Relaxed structures from a DFT study of Zr on W's site beside a vacancy of S in free-standing monolayer 2H-WS2

They can include metastable forms and reference structures, such as a clean host or a free molecule. Learned potentials proposed many of the starting structures, and made any amorphous part.

A slab (S71W35Zr, charge +1, net moment 1 μB), relaxed in HSE06:
107
Lattice="18.9535 0 0 -9.4768 16.4142 0 0 0 19" pbc="T T F"
S 3.197 1.847 7.929
S 15.769 1.831 7.919
S 0.001 1.941 7.905
S -1.621 4.637 7.881
S 1.629 4.602 7.898
S 6.333 1.834 7.985
S 9.475 1.833 7.992
S 12.621 1.834 7.978
S 4.759 4.573 7.979
S 7.905 4.567 7.995
S 11.051 4.566 7.994
S 14.196 4.572 7.972
S -3.173 7.317 7.97
S 0.003 7.319 7.953
S 3.173 7.31 7.969
S 6.326 7.298 7.993
S 9.478 7.297 8.002
S 12.629 7.301 7.991
S -4.733 10.026 7.991
S -1.58 10.039 7.976
S 1.578 10.036 7.975
S 4.732 10.021 7.988
S 7.899 10.026 8
S 11.056 10.026 8.001
S -6.28 12.731 7.986
S 6.28 12.727 7.981
S -3.147 12.764 7.986
S -0.003 12.767 7.982
S 3.14 12.757 7.982
S 9.48 12.769 8.013
S -7.824 15.434 7.95
S 7.818 15.442 7.959
S -4.703 15.5 7.98
S -1.57 15.504 7.983
S 1.56 15.503 7.982
S 4.68 15.484 7.965
W -1.594 2.845 9.391
W 1.607 2.798 9.426
W 3.184 0.023 9.513
W 6.336 0.005 9.542
W 9.473 0.004 9.548
W 12.613 0.007 9.535
Zr 0.031 0.054 9.512
W 4.741 2.746 9.532
W 11.056 2.74 9.55
W 14.227 2.738 9.519
W -3.164 5.486 9.518
W 0.005 5.461 9.473
W 3.163 5.488 9.523
W 12.635 5.478 9.547
W -4.738 8.206 9.548
W -1.58 8.21 9.525
W 1.583 8.208 9.525
W 4.737 8.203 9.547
W -3.15 10.94 9.546
W -0.001 10.941 9.539
W 3.149 10.937 9.544
W 7.831 13.642 9.546
W -4.72 13.676 9.545
W -1.574 13.681 9.545
W 1.569 13.677 9.543
W 4.715 13.669 9.539
W 6.262 16.398 9.501
W 7.899 2.744 9.553
W 6.324 5.477 9.551
W 9.478 5.474 9.559
W 7.897 8.207 9.56
W 11.059 8.206 9.56
W -6.307 10.926 9.556
W 6.306 10.924 9.553
W 9.478 10.944 9.56
W -7.831 13.636 9.55
S 15.89 1.841 11.014
S 3.094 1.851 11.047
S -1.547 4.545 11.037
S 1.556 4.537 11.041
S 6.311 1.83 11.101
S 9.478 1.828 11.11
S 12.652 1.831 11.093
S 4.731 4.566 11.093
S 7.897 4.563 11.116
S 11.062 4.561 11.112
S 14.228 4.558 11.086
S -3.148 7.292 11.092
S 0.002 7.269 11.062
S 3.148 7.293 11.095
S 6.313 7.295 11.114
S 9.478 7.296 11.119
S 12.642 7.293 11.114
S -4.723 10.021 11.111
S -1.572 10.021 11.098
S 1.572 10.02 11.097
S 4.722 10.02 11.109
S 7.894 10.03 11.117
S 11.059 10.028 11.119
S -6.275 12.742 11.116
S 6.275 12.741 11.112
S -3.146 12.765 11.106
S -0.001 12.762 11.103
S 3.142 12.761 11.103
S 9.477 12.783 11.093
S -7.814 15.476 11.107
S -4.724 15.519 11.089
S -1.575 15.504 11.108
S 1.571 15.503 11.103
S 4.706 15.507 11.086
S 7.808 15.484 11.086

A slab (S71W35Zr, net moment 2 μB), relaxed in HSE06:
107
Lattice="18.9535 0 0 -9.4768 16.4142 0 0 0 19" pbc="T T F"
S 3.192 1.842 7.916
S 15.76 1.843 7.914
S 0 1.928 7.884
S -1.622 4.605 7.888
S 1.623 4.605 7.889
S 0 7.314 7.949
S -7.824 15.435 7.936
S 7.825 15.434 7.935
S 6.331 1.834 7.978
S 9.476 1.833 7.991
S 12.621 1.834 7.977
S 4.757 4.572 7.974
S 7.903 4.567 7.994
S 11.05 4.567 7.993
S 14.197 4.573 7.973
S -3.171 7.31 7.967
S 3.171 7.31 7.967
S 6.324 7.3 7.992
S 9.477 7.298 8.001
S 12.629 7.3 7.992
S -4.732 10.023 7.987
S -1.579 10.036 7.972
S 1.579 10.036 7.973
S 4.733 10.023 7.987
S 7.899 10.028 7.998
S 11.055 10.027 7.997
S -6.281 12.731 7.978
S 6.281 12.731 7.978
S -3.145 12.762 7.979
S 0 12.767 7.979
S 3.144 12.761 7.979
S 9.477 12.771 8.007
S -4.7 15.497 7.967
S -1.567 15.504 7.978
S 1.567 15.504 7.978
S 4.7 15.496 7.966
W -1.594 2.795 9.401
W 1.594 2.794 9.402
W 3.184 0.018 9.496
W 6.334 0.004 9.533
W 9.477 0.003 9.544
W 12.619 0.004 9.532
W 15.769 0.018 9.494
Zr 0 0.057 9.494
W 4.733 2.743 9.521
W 7.896 2.742 9.549
W 11.057 2.743 9.548
W 14.219 2.744 9.52
W -3.159 5.483 9.516
W 0 5.456 9.468
W 3.159 5.483 9.517
W 6.32 5.476 9.547
W 12.633 5.477 9.547
W -4.735 8.204 9.544
W -1.58 8.206 9.521
W 1.58 8.206 9.522
W 4.735 8.204 9.545
W -3.15 10.94 9.541
W 0 10.94 9.534
W 3.15 10.94 9.541
W -7.833 13.647 9.54
W 7.833 13.647 9.539
W -4.72 13.674 9.536
W -1.573 13.68 9.539
W 1.573 13.68 9.539
W 4.72 13.674 9.535
W 9.477 5.475 9.557
W 7.895 8.209 9.558
W 11.058 8.209 9.558
W -6.306 10.928 9.55
W 6.306 10.928 9.55
W 9.477 10.945 9.555
S 3.078 1.847 11.031
S 15.874 1.847 11.029
S -1.548 4.527 11.03
S 1.549 4.528 11.031
S 6.303 1.829 11.093
S 9.477 1.827 11.105
S 12.651 1.829 11.092
S 4.725 4.56 11.087
S 7.893 4.561 11.111
S 11.06 4.561 11.111
S 14.228 4.56 11.086
S -3.145 7.288 11.09
S 0 7.263 11.057
S 3.145 7.289 11.09
S 6.311 7.295 11.11
S 9.477 7.297 11.116
S 12.643 7.294 11.11
S -4.722 10.022 11.105
S -1.572 10.02 11.092
S 1.572 10.02 11.093
S 4.722 10.022 11.105
S 7.894 10.033 11.114
S 11.059 10.033 11.114
S -6.278 12.747 11.107
S 6.278 12.748 11.107
S -3.147 12.766 11.099
S 0 12.763 11.097
S 3.147 12.766 11.099
S 9.477 12.79 11.084
S -7.82 15.483 11.092
S -4.729 15.519 11.077
S -1.576 15.504 11.1
S 1.577 15.504 11.099
S 4.729 15.519 11.075
S 7.82 15.484 11.09

A slab (S71W35Zr), relaxed in HSE06:
107
Lattice="18.9535 0 0 -9.4768 16.4142 0 0 0 19" pbc="T T F"
S 0 1.927 7.828
S -1.609 4.602 7.936
S 1.609 4.601 7.936
S 3.177 1.845 7.976
S 6.329 1.832 8.039
S 12.624 1.832 8.039
S 15.776 1.846 7.975
S 4.755 4.57 8.027
S 14.199 4.57 8.027
S -3.169 7.308 8.016
S 0 7.329 7.99
S 3.169 7.308 8.016
S 6.324 7.299 8.047
S 12.629 7.299 8.046
S -4.73 10.023 8.044
S -1.579 10.041 8.025
S 1.579 10.041 8.025
S 4.731 10.022 8.044
S -6.27 12.73 8.041
S 6.27 12.73 8.041
S -3.139 12.764 8.038
S 0 12.771 8.037
S 3.14 12.764 8.038
S -7.826 15.45 8.039
S -4.692 15.498 8.034
S -1.564 15.506 8.04
S 1.564 15.506 8.04
S 4.692 15.498 8.033
S 7.826 15.45 8.039
S 9.477 1.834 8.053
S 7.903 4.565 8.051
S 11.05 4.565 8.051
S 9.477 7.299 8.058
S 7.901 10.032 8.056
S 11.053 10.032 8.056
S 9.477 12.794 8.075
W -1.545 2.778 9.444
W 1.545 2.777 9.445
W 0 5.471 9.504
W 3.188 0.014 9.565
W 6.341 0.006 9.597
W 9.477 0.005 9.606
W 12.613 0.006 9.597
W 15.766 0.014 9.564
Zr 0.001 0.182 9.587
W 4.724 2.744 9.576
W 7.893 2.743 9.609
W 11.06 2.743 9.609
W 14.229 2.745 9.575
W -3.153 5.478 9.561
W 3.153 5.477 9.562
W 6.318 5.475 9.602
W 9.477 5.475 9.614
W 12.636 5.476 9.602
W -4.731 8.2 9.597
W -1.579 8.209 9.57
W 1.579 8.208 9.57
W 4.731 8.2 9.598
W 7.895 8.21 9.614
W 11.059 8.21 9.614
W -6.305 10.925 9.609
W -3.147 10.94 9.597
W 0 10.942 9.59
W 3.147 10.94 9.597
W 6.305 10.925 9.609
W 9.477 10.958 9.615
W -7.812 13.654 9.605
W -4.71 13.673 9.599
W -1.571 13.681 9.6
W 1.571 13.681 9.6
W 4.71 13.673 9.598
W 7.812 13.654 9.605
S 3.052 1.86 11.077
S 15.902 1.861 11.077
S -1.526 4.518 11.068
S 1.526 4.519 11.068
S 4.716 4.561 11.139
S 14.238 4.561 11.139
S -3.138 7.281 11.139
S 0 7.267 11.104
S 3.138 7.281 11.139
S -1.57 10.017 11.146
S 1.571 10.017 11.146
S 9.477 12.805 11.141
S -7.811 15.485 11.132
S -4.715 15.517 11.143
S 4.715 15.518 11.142
S 7.812 15.485 11.132
S 6.296 1.833 11.153
S 9.477 1.831 11.166
S 12.658 1.833 11.153
S 7.891 4.564 11.169
S 11.063 4.564 11.169
S 6.308 7.293 11.165
S 9.477 7.298 11.172
S 12.646 7.293 11.165
S -4.718 10.016 11.16
S 4.718 10.016 11.16
S 7.895 10.034 11.171
S 11.058 10.034 11.171
S -6.264 12.738 11.168
S 6.264 12.739 11.168
S -3.139 12.762 11.161
S 0 12.761 11.157
S 3.14 12.762 11.161
S -1.572 15.505 11.164
S 1.573 15.505 11.164

A slab (S71W35Zr), relaxed in HSE06:
107
Lattice="18.9535 0 0 -9.4768 16.4142 0 0 0 19" pbc="T T F"
S 3.194 1.843 7.919
S 15.758 1.843 7.915
S 0 1.927 7.882
S -1.621 4.604 7.89
S 1.622 4.603 7.892
S -7.826 15.435 7.934
S 7.827 15.434 7.933
S 6.332 1.834 7.98
S 9.476 1.833 7.993
S 12.621 1.834 7.978
S 4.757 4.572 7.976
S 7.903 4.567 7.996
S 11.05 4.567 7.995
S 14.196 4.573 7.974
S -3.17 7.309 7.968
S 0 7.313 7.951
S 3.171 7.309 7.969
S 6.324 7.299 7.994
S 9.476 7.298 8.003
S 12.629 7.299 7.993
S -4.733 10.023 7.989
S -1.579 10.036 7.974
S 1.579 10.036 7.974
S 4.733 10.023 7.989
S 7.899 10.027 7.999
S 11.055 10.027 7.999
S -6.28 12.731 7.977
S 6.281 12.731 7.977
S -3.145 12.762 7.981
S 0 12.767 7.98
S 3.145 12.761 7.98
S 9.477 12.771 8.01
S -4.702 15.497 7.969
S -1.568 15.504 7.98
S 1.567 15.504 7.979
S 4.702 15.496 7.966
W -1.597 2.792 9.402
W 1.596 2.792 9.405
W 3.182 0.019 9.498
W 6.334 0.004 9.535
W 9.477 0.003 9.545
W 12.62 0.004 9.533
W 15.771 0.02 9.494
Zr 0 0.06 9.493
W 4.735 2.743 9.524
W 11.057 2.742 9.55
W 14.218 2.744 9.521
W -3.159 5.482 9.517
W 0 5.455 9.47
W 3.158 5.483 9.519
W 6.32 5.476 9.55
W 12.633 5.476 9.548
W -4.735 8.203 9.546
W -1.58 8.206 9.523
W 1.58 8.206 9.523
W 4.735 8.203 9.546
W -3.15 10.939 9.542
W 0 10.94 9.536
W 3.15 10.939 9.542
W -7.83 13.645 9.54
W 7.83 13.646 9.539
W -4.721 13.674 9.537
W -1.574 13.68 9.54
W 1.573 13.68 9.54
W 4.721 13.674 9.536
W 7.896 2.742 9.551
W 9.477 5.474 9.559
W 7.895 8.209 9.559
W 11.058 8.208 9.559
W -6.307 10.928 9.551
W 6.307 10.929 9.552
W 9.477 10.945 9.556
S 3.081 1.847 11.034
S 15.872 1.846 11.031
S -1.549 4.525 11.032
S 1.548 4.527 11.033
S 6.303 1.828 11.095
S 9.477 1.826 11.107
S 12.65 1.828 11.093
S 4.725 4.56 11.089
S 7.893 4.561 11.113
S 11.06 4.561 11.113
S 14.228 4.56 11.087
S -3.145 7.288 11.091
S 0 7.262 11.059
S 3.145 7.288 11.092
S 6.311 7.295 11.112
S 9.477 7.297 11.118
S 12.643 7.294 11.112
S -4.722 10.022 11.106
S -1.572 10.019 11.093
S 1.572 10.02 11.094
S 4.722 10.023 11.106
S 7.894 10.033 11.115
S 11.059 10.033 11.115
S -6.278 12.747 11.109
S 6.278 12.748 11.109
S -3.147 12.766 11.1
S 0 12.763 11.098
S 3.147 12.766 11.099
S 9.477 12.791 11.083
S -7.824 15.482 11.093
S -4.73 15.519 11.078
S -1.577 15.504 11.101
S 1.577 15.504 11.1
S 4.731 15.52 11.076
S 7.822 15.484 11.091

A slab (S71W35Zr, charge +2, net moment 2 μB), relaxed in HSE06:
107
Lattice="18.9535 0 0 -9.4768 16.4142 0 0 0 19" pbc="T T F"
S 3.184 1.834 7.923
S 15.77 1.833 7.926
S 0 1.947 7.915
S -1.627 4.632 7.882
S 1.626 4.632 7.881
S 6.334 1.835 7.978
S 9.478 1.831 7.988
S 12.621 1.835 7.98
S 4.76 4.57 7.972
S 7.904 4.566 7.992
S 11.051 4.566 7.993
S 14.194 4.57 7.974
S -3.174 7.316 7.967
S 0 7.324 7.951
S 3.174 7.316 7.967
S 6.327 7.3 7.987
S 9.477 7.295 7.999
S 12.627 7.299 7.988
S -4.733 10.022 7.986
S -1.58 10.039 7.972
S 1.58 10.04 7.972
S 4.734 10.023 7.986
S 7.898 10.023 7.998
S 11.055 10.023 7.998
S -6.282 12.726 7.983
S 6.282 12.727 7.984
S -3.142 12.759 7.982
S 0.001 12.766 7.978
S 3.143 12.76 7.983
S 9.477 12.765 8.011
S -7.818 15.441 7.961
S 7.817 15.441 7.962
S -4.685 15.486 7.967
S -1.565 15.503 7.981
S 1.566 15.504 7.982
S 4.685 15.486 7.969
W -1.601 2.846 9.407
W 1.602 2.846 9.406
Zr 0 0.046 9.521
W 6.337 0.008 9.536
W 9.477 0.005 9.546
W 12.617 0.008 9.538
W 4.728 2.737 9.522
W 7.901 2.74 9.549
W 11.053 2.74 9.55
W 14.226 2.737 9.524
W -3.165 5.488 9.519
W 0 5.464 9.471
W 3.166 5.488 9.517
W 6.32 5.479 9.546
W 12.634 5.479 9.548
W -1.582 8.212 9.523
W 1.582 8.213 9.523
W 4.74 8.204 9.545
W 14.214 8.204 9.545
W -3.151 10.937 9.543
W 0 10.941 9.537
W 3.151 10.937 9.544
W -7.834 13.635 9.548
W 7.834 13.635 9.55
W -4.719 13.671 9.541
W -1.569 13.678 9.542
W 1.569 13.678 9.543
W 4.719 13.671 9.543
W -6.261 16.404 9.507
W 6.261 16.404 9.51
W 9.477 5.473 9.557
W 7.896 8.204 9.558
W 11.058 8.204 9.558
W -6.306 10.922 9.553
W 6.307 10.923 9.553
W 9.477 10.943 9.559
S 3.068 1.844 11.026
S 15.886 1.845 11.028
S -1.552 4.553 11.043
S 1.553 4.553 11.041
S 6.306 1.832 11.095
S 9.476 1.827 11.111
S 12.648 1.832 11.097
S 4.729 4.56 11.085
S 7.893 4.561 11.112
S 11.06 4.562 11.113
S 14.225 4.56 11.087
S -3.149 7.295 11.092
S 0.001 7.275 11.061
S 3.149 7.295 11.091
S 6.314 7.294 11.114
S 9.477 7.293 11.119
S 12.64 7.294 11.115
S -4.723 10.019 11.11
S -1.573 10.022 11.097
S 1.573 10.022 11.097
S 4.723 10.018 11.11
S 7.894 10.025 11.117
S 11.06 10.026 11.117
S -6.276 12.738 11.113
S 6.277 12.737 11.114
S -3.142 12.762 11.103
S 0 12.76 11.104
S 3.142 12.762 11.104
S 9.477 12.776 11.095
S -7.804 15.477 11.096
S -4.706 15.507 11.091
S -1.573 15.504 11.103
S 1.573 15.504 11.104
S 4.706 15.506 11.093
S 7.805 15.477 11.097

A slab (S71W35Zr, charge -1, net moment 1 μB), relaxed in r2SCAN+rVV10:
107
Lattice="19.0199 0 0 -9.5099 16.4717 0 0 0 19" pbc="T T F"
S -0.001 1.931 7.819
S -1.611 4.615 7.938
S 1.61 4.615 7.938
S 3.179 1.844 7.974
S 6.346 1.836 8.036
S 12.674 1.837 8.038
S 15.84 1.844 7.975
S 4.766 4.583 8.027
S 14.253 4.582 8.028
S -3.179 7.332 8.02
S 3.178 7.333 8.02
S 6.344 7.322 8.049
S 12.675 7.322 8.05
S 0 7.355 7.993
S -4.749 10.059 8.045
S -1.585 10.077 8.028
S 1.585 10.077 8.029
S 4.749 10.06 8.045
S -6.309 12.781 8.039
S -3.157 12.808 8.038
S 0 12.815 8.038
S 3.157 12.809 8.039
S 6.308 12.781 8.04
S -7.861 15.501 7.998
S -4.72 15.55 8.025
S 4.719 15.55 8.027
S 7.86 15.501 7.999
S -1.574 15.558 8.039
S 1.574 15.559 8.04
S 9.51 1.837 8.052
S 7.928 4.578 8.052
S 11.092 4.578 8.053
S 9.51 7.321 8.06
S 7.926 10.063 8.056
S 11.093 10.063 8.056
S 9.51 12.819 8.063
W -1.534 2.783 9.448
W 1.533 2.783 9.448
W 0 5.49 9.512
W 3.189 0.011 9.558
W 6.352 0.003 9.596
W 9.51 0.002 9.609
W 12.667 0.003 9.598
W 15.83 0.011 9.56
Zr 0 0.136 9.555
W 4.735 2.749 9.576
W 7.919 2.747 9.612
W 11.101 2.747 9.613
W 14.285 2.749 9.578
W -3.161 5.493 9.568
W 3.16 5.494 9.567
W 6.336 5.491 9.606
W 9.51 5.49 9.619
W 12.684 5.491 9.607
W -4.747 8.23 9.604
W -1.584 8.238 9.578
W 1.584 8.238 9.577
W 4.747 8.23 9.604
W 7.922 8.235 9.619
W 11.097 8.235 9.619
W -6.328 10.968 9.612
W -3.162 10.979 9.602
W 0 10.981 9.596
W 3.161 10.98 9.603
W 6.328 10.968 9.613
W 9.51 10.987 9.617
W -7.872 13.705 9.601
W -4.737 13.723 9.599
W -1.58 13.728 9.603
W 1.579 13.728 9.604
W 4.737 13.723 9.601
W 7.872 13.706 9.601
S 3.051 1.856 11.079
S 15.968 1.857 11.08
S -1.528 4.527 11.081
S 1.528 4.528 11.08
S 4.728 4.57 11.146
S 14.292 4.57 11.148
S -3.149 7.304 11.149
S 0 7.293 11.116
S 3.149 7.304 11.149
S -4.748 15.573 11.146
S 4.748 15.572 11.147
S 6.311 1.835 11.158
S 9.509 1.833 11.173
S 12.709 1.835 11.159
S 7.916 4.574 11.176
S 11.103 4.575 11.176
S 6.328 7.316 11.173
S 9.51 7.32 11.181
S 12.691 7.316 11.174
S -4.738 10.055 11.17
S -1.578 10.055 11.156
S 1.577 10.054 11.156
S 4.738 10.055 11.17
S 7.922 10.068 11.179
S 11.098 10.068 11.179
S -6.307 12.796 11.17
S -3.16 12.811 11.166
S 0 12.807 11.165
S 3.159 12.81 11.168
S 6.307 12.796 11.172
S 9.51 12.836 11.153
S -7.858 15.55 11.151
S -1.584 15.559 11.168
S 1.583 15.559 11.169
S 7.858 15.55 11.151

A slab (S71W35Zr, charge -1, net moment 1 μB), relaxed in HSE06:
107
Lattice="18.9535 0 0 -9.4768 16.4142 0 0 0 19" pbc="T T F"
S 0.001 1.921 7.824
S -1.605 4.595 7.941
S 1.606 4.595 7.943
S 3.169 1.842 7.98
S 6.324 1.832 8.042
S 12.628 1.832 8.04
S 15.784 1.841 7.976
S 4.751 4.568 8.033
S 14.203 4.569 8.03
S -3.167 7.306 8.023
S 0 7.329 7.995
S 3.167 7.306 8.024
S -4.733 10.024 8.048
S -1.58 10.042 8.031
S 1.58 10.042 8.031
S 4.732 10.024 8.048
S -6.284 12.736 8.04
S 6.284 12.736 8.04
S -3.147 12.765 8.041
S -0.001 12.771 8.041
S 3.146 12.765 8.041
S -7.83 15.446 7.997
S 7.832 15.445 7.997
S -4.705 15.498 8.03
S -1.569 15.506 8.043
S 1.568 15.505 8.042
S 4.704 15.497 8.027
S 9.476 1.832 8.056
S 7.901 4.564 8.057
S 11.052 4.564 8.056
S 6.322 7.297 8.053
S 9.477 7.296 8.064
S 12.631 7.297 8.053
S 7.899 10.029 8.059
S 11.055 10.028 8.059
S 9.477 12.776 8.067
W -1.529 2.771 9.447
W 1.529 2.772 9.45
W 0 5.47 9.509
W 3.177 0.017 9.559
W 6.329 0.004 9.597
W 9.477 0.003 9.607
W 12.623 0.004 9.594
W 15.776 0.016 9.555
Zr -0.001 0.133 9.552
W 4.72 2.742 9.578
W 7.892 2.74 9.612
W 11.061 2.74 9.611
W 14.234 2.742 9.574
W -3.149 5.474 9.566
W 3.149 5.474 9.568
W 6.314 5.473 9.607
W 9.477 5.472 9.619
W 12.64 5.473 9.606
W -4.73 8.201 9.602
W -1.578 8.209 9.575
W 1.578 8.209 9.575
W 4.73 8.202 9.603
W 7.895 8.208 9.618
W 11.059 8.208 9.618
W -6.306 10.93 9.611
W -3.151 10.941 9.6
W 0 10.943 9.593
W 3.15 10.942 9.6
W 6.306 10.93 9.611
W 9.477 10.948 9.615
W -7.839 13.657 9.599
W -4.722 13.676 9.598
W -1.574 13.681 9.602
W 1.573 13.681 9.602
W 4.721 13.675 9.597
W 7.839 13.657 9.597
S 3.043 1.853 11.077
S 15.91 1.851 11.074
S -1.521 4.511 11.075
S 1.522 4.513 11.077
S 4.712 4.556 11.143
S 14.242 4.555 11.141
S -3.137 7.278 11.142
S 0 7.266 11.109
S 3.137 7.279 11.143
S -1.572 10.019 11.149
S 1.572 10.02 11.149
S 9.477 12.795 11.143
S -7.831 15.493 11.147
S -4.734 15.52 11.141
S 4.734 15.52 11.139
S 7.829 15.492 11.145
S 6.29 1.829 11.154
S 9.477 1.828 11.167
S 12.664 1.83 11.152
S 7.889 4.56 11.172
S 11.065 4.56 11.171
S 6.306 7.292 11.168
S 9.477 7.296 11.176
S 12.647 7.291 11.168
S -4.722 10.02 11.164
S 4.721 10.021 11.164
S 7.894 10.034 11.173
S 11.06 10.034 11.173
S -6.284 12.751 11.166
S -3.149 12.766 11.16
S 0 12.763 11.158
S 3.148 12.767 11.16
S 6.283 12.752 11.165
S -1.579 15.505 11.162
S 1.579 15.505 11.162

A slab (S71W35Zr, charge -2), relaxed in r2SCAN+rVV10:
107
Lattice="19.0199 0 0 -9.5099 16.4717 0 0 0 19" pbc="T T F"
S -0.001 1.915 7.819
S -1.608 4.608 7.942
S 1.606 4.608 7.941
S 3.171 1.84 7.979
S 6.342 1.835 8.038
S 12.678 1.835 8.04
S 15.848 1.84 7.981
S 4.762 4.581 8.029
S 14.257 4.58 8.031
S -3.178 7.331 8.023
S 3.177 7.331 8.022
S 0 7.355 7.994
S -4.751 10.062 8.045
S -1.586 10.078 8.03
S 1.586 10.078 8.03
S 4.751 10.063 8.045
S -6.326 12.791 8.039
S -3.163 12.81 8.04
S 0 12.816 8.039
S 3.163 12.81 8.041
S 6.325 12.791 8.04
S 9.509 12.804 8.049
S -7.863 15.503 7.963
S -4.729 15.549 8.023
S 4.728 15.549 8.025
S 7.861 15.504 7.964
S -1.577 15.558 8.042
S 1.577 15.558 8.043
S 9.51 1.835 8.054
S 7.927 4.576 8.055
S 11.093 4.576 8.056
S 6.342 7.321 8.051
S 9.51 7.319 8.06
S 12.677 7.321 8.052
S 7.924 10.062 8.056
S 11.095 10.061 8.056
Zr 0 0.08 9.538
W -1.518 2.778 9.453
W 1.517 2.779 9.451
W 0 5.492 9.514
W 3.182 0.009 9.556
W 6.344 0 9.596
W 9.51 0 9.61
W 12.675 0 9.598
W 15.837 0.009 9.558
W 4.73 2.748 9.576
W 7.917 2.745 9.613
W 11.102 2.745 9.614
W 14.289 2.748 9.579
W -3.157 5.491 9.57
W 3.156 5.491 9.569
W 6.332 5.489 9.607
W 9.51 5.489 9.62
W 12.687 5.489 9.609
W -4.746 8.233 9.605
W -1.583 8.238 9.579
W 1.583 8.238 9.579
W 4.745 8.233 9.604
W 7.922 8.234 9.619
W 11.098 8.234 9.619
W -6.328 10.974 9.611
W -3.165 10.981 9.603
W 0 10.983 9.597
W 3.164 10.98 9.603
W 6.328 10.974 9.611
W 9.51 10.982 9.614
W -7.908 13.71 9.595
W -4.747 13.725 9.598
W -1.582 13.727 9.604
W 1.582 13.727 9.605
W 4.746 13.725 9.6
W 7.907 13.711 9.595
S 3.044 1.85 11.077
S 15.975 1.85 11.079
S -1.524 4.525 11.087
S 1.524 4.525 11.086
S 4.724 4.567 11.147
S 14.295 4.568 11.15
S -3.148 7.304 11.15
S 0 7.295 11.118
S 3.148 7.304 11.149
S -4.761 15.572 11.145
S 4.76 15.571 11.147
S 6.306 1.833 11.157
S 9.509 1.831 11.173
S 12.713 1.833 11.16
S 7.914 4.573 11.175
S 11.105 4.573 11.176
S 6.327 7.316 11.172
S 9.509 7.319 11.181
S 12.692 7.317 11.173
S -4.742 10.06 11.17
S -1.579 10.057 11.156
S 1.578 10.056 11.156
S 4.741 10.059 11.17
S 7.92 10.068 11.176
S 11.099 10.068 11.176
S -6.329 12.809 11.165
S -3.168 12.813 11.165
S -0.001 12.808 11.166
S 3.167 12.812 11.166
S 6.329 12.809 11.166
S 9.51 12.825 11.158
S -7.871 15.558 11.166
S -1.589 15.558 11.167
S 1.587 15.558 11.168
S 7.871 15.558 11.167

A slab (S71W35Zr, charge -2), relaxed in HSE06:
107
Lattice="18.9535 0 0 -9.4768 16.4142 0 0 0 19" pbc="T T F"
S 0 1.907 7.824
S -1.602 4.59 7.944
S 1.602 4.59 7.946
S 3.161 1.836 7.984
S 6.32 1.83 8.042
S 12.632 1.83 8.04
S 15.792 1.836 7.98
S 4.747 4.566 8.033
S 14.207 4.566 8.032
S -3.167 7.305 8.025
S 0 7.33 7.995
S 3.166 7.305 8.026
S -4.735 10.027 8.047
S -1.581 10.043 8.032
S 1.581 10.043 8.032
S 4.735 10.027 8.047
S -6.304 12.746 8.041
S 6.303 12.746 8.04
S -3.153 12.766 8.042
S 0 12.772 8.041
S 3.152 12.766 8.041
S 9.477 12.758 8.049
S -7.832 15.448 7.961
S 7.833 15.448 7.96
S -4.713 15.496 8.026
S -1.572 15.505 8.044
S 1.571 15.504 8.044
S 4.712 15.495 8.024
S 9.476 1.83 8.057
S 7.899 4.561 8.059
S 11.054 4.561 8.058
S 6.32 7.296 8.054
S 9.477 7.293 8.064
S 12.633 7.296 8.054
S 7.896 10.026 8.058
S 11.057 10.025 8.058
W -1.514 2.769 9.449
Zr 0 0.071 9.528
W 1.513 2.768 9.452
W 0 5.474 9.511
W 3.171 0.012 9.554
W 6.322 0.001 9.595
W 9.477 0.001 9.607
W 12.631 0.001 9.594
W 15.782 0.011 9.551
W 4.715 2.74 9.577
W 7.89 2.736 9.612
W 11.063 2.736 9.611
W 14.238 2.74 9.574
W -3.146 5.472 9.568
W 3.146 5.472 9.569
W 6.311 5.471 9.607
W 9.477 5.47 9.619
W 12.642 5.471 9.607
W -4.73 8.204 9.603
W -1.577 8.21 9.576
W 1.577 8.21 9.576
W 4.73 8.204 9.603
W 7.894 8.205 9.618
W 11.059 8.205 9.618
W -6.306 10.935 9.609
W -3.154 10.943 9.6
W 0 10.945 9.594
W 3.153 10.943 9.6
W 6.306 10.936 9.609
W 9.477 10.942 9.611
W -7.882 13.662 9.59
W -4.731 13.678 9.596
W -1.577 13.68 9.602
W 1.576 13.68 9.601
W 4.731 13.677 9.595
W 7.881 13.661 9.589
S 3.036 1.846 11.073
S 15.917 1.845 11.07
S -1.516 4.509 11.08
S 1.518 4.51 11.08
S 4.708 4.553 11.144
S 14.246 4.552 11.142
S -3.136 7.279 11.142
S 0 7.268 11.111
S 3.136 7.28 11.143
S -1.573 10.022 11.149
S 1.573 10.022 11.149
S 9.477 12.782 11.148
S -4.746 15.518 11.139
S 4.746 15.518 11.137
S 6.285 1.827 11.152
S 9.477 1.825 11.167
S 12.669 1.827 11.151
S 7.887 4.557 11.171
S 11.066 4.557 11.17
S 6.305 7.292 11.168
S 9.477 7.295 11.176
S 12.649 7.291 11.167
S -4.725 10.025 11.163
S 4.725 10.026 11.164
S 7.893 10.034 11.17
S 11.06 10.034 11.17
S -6.308 12.765 11.157
S -3.157 12.769 11.158
S 0 12.764 11.158
S 3.157 12.769 11.158
S 6.308 12.766 11.157
S -7.845 15.503 11.158
S -1.583 15.504 11.16
S 1.583 15.504 11.16
S 7.845 15.502 11.156
